Relaxed structures: Ge/Si0.75Ge0.25 on Si0.5Ge0.5(001)

Each layer is strained to the substrate's lattice, and an alloy is one quasirandom cell.

A superlattice of the two layers (Ge59Si37), relaxed in r2SCAN:
96
Lattice="7.8362 0 0 0 7.8362 0 0 0 33.4971" pbc="T T T"
Ge 3.907 0.002 0.688
Ge 0.006 3.938 0.702
Ge 3.913 3.915 0.681
Ge 0.011 7.814 0.711
Ge 1.965 0.001 2.145
Ge 1.963 3.916 2.137
Ge 5.873 3.922 2.126
Ge 5.872 7.832 2.126
Ge 1.96 1.96 3.575
Ge 5.876 1.958 3.562
Ge 1.963 5.875 3.573
Ge 5.873 5.877 3.568
Ge 3.92 1.959 5.006
Ge 7.834 1.96 5.004
Ge -0.001 5.876 5.003
Ge 3.919 5.876 5.01
Ge 3.919 0.001 6.443
Ge 7.835 0 6.44
Ge 3.92 3.917 6.443
Ge 7.834 3.918 6.441
Ge 1.958 0 7.877
Ge 5.877 0 7.878
Ge 1.959 3.918 7.877
Ge 5.877 3.918 7.878
Ge 1.959 1.959 9.314
Ge 5.877 1.959 9.313
Ge 1.959 5.877 9.313
Ge 5.877 5.877 9.313
Ge 3.919 1.96 10.749
Ge 7.835 1.96 10.748
Ge 3.919 5.877 10.749
Ge 7.835 5.877 10.748
Ge 3.92 0 12.183
Ge 7.834 0 12.182
Ge -0.001 3.918 12.185
Ge 3.918 3.919 12.187
Ge 5.878 0 13.623
Ge 1.957 3.919 13.621
Ge 5.878 3.918 13.624
Ge 1.958 7.835 13.611
Ge 1.957 1.953 15.045
Ge 5.878 1.959 15.062
Ge 1.956 5.884 15.051
Ge 5.88 5.878 15.06
Ge 0.009 1.954 16.496
Ge 3.908 1.956 16.491
Ge 0.004 5.883 16.503
Ge 3.914 5.882 16.489
Si 0.003 0.005 17.895
Si 0.029 3.915 17.866
Si 3.888 3.921 17.855
Si 3.914 7.835 17.876
Si 5.866 0.019 19.208
Si 1.964 3.922 19.222
Ge 5.872 3.898 19.199
Si 1.969 7.833 19.223
Si 1.989 1.957 20.55
Si 5.845 1.938 20.569
Si 1.964 5.88 20.575
Ge 5.871 5.899 20.604
Ge 0.002 1.95 21.9
Si 3.914 1.976 21.925
Si 0.032 5.885 21.933
Si 3.885 5.861 21.956
Ge 3.914 0.008 23.319
Ge 0.026 3.935 23.309
Si 3.893 3.911 23.289
Ge 0.004 7.817 23.34
Si 1.964 0.025 24.701
Si 1.988 3.893 24.678
Ge 5.847 3.922 24.696
Si 5.872 7.833 24.719
Si 1.964 1.959 26.038
Ge 1.968 5.877 26.045
Si 5.874 1.939 26.065
Si 5.87 5.898 26.073
Si 0.011 1.957 27.386
Si 3.908 1.952 27.392
Si 3.936 5.885 27.421
Si 7.82 5.881 27.413
Si 0.005 0.009 28.749
Si 3.913 0.005 28.749
Si 0.024 3.911 28.725
Si 3.895 3.914 28.722
Si 5.873 0.026 30.077
Si 1.962 3.921 30.087
Ge 5.874 3.891 30.075
Si 1.963 7.833 30.096
Si 1.985 1.96 31.421
Si 1.959 5.876 31.445
Si 5.851 1.934 31.45
Ge 5.878 5.904 31.468
Ge 0.007 1.954 32.785
Si 3.911 1.956 32.789
Si 0.03 5.88 32.81
Si 3.888 5.88 32.809
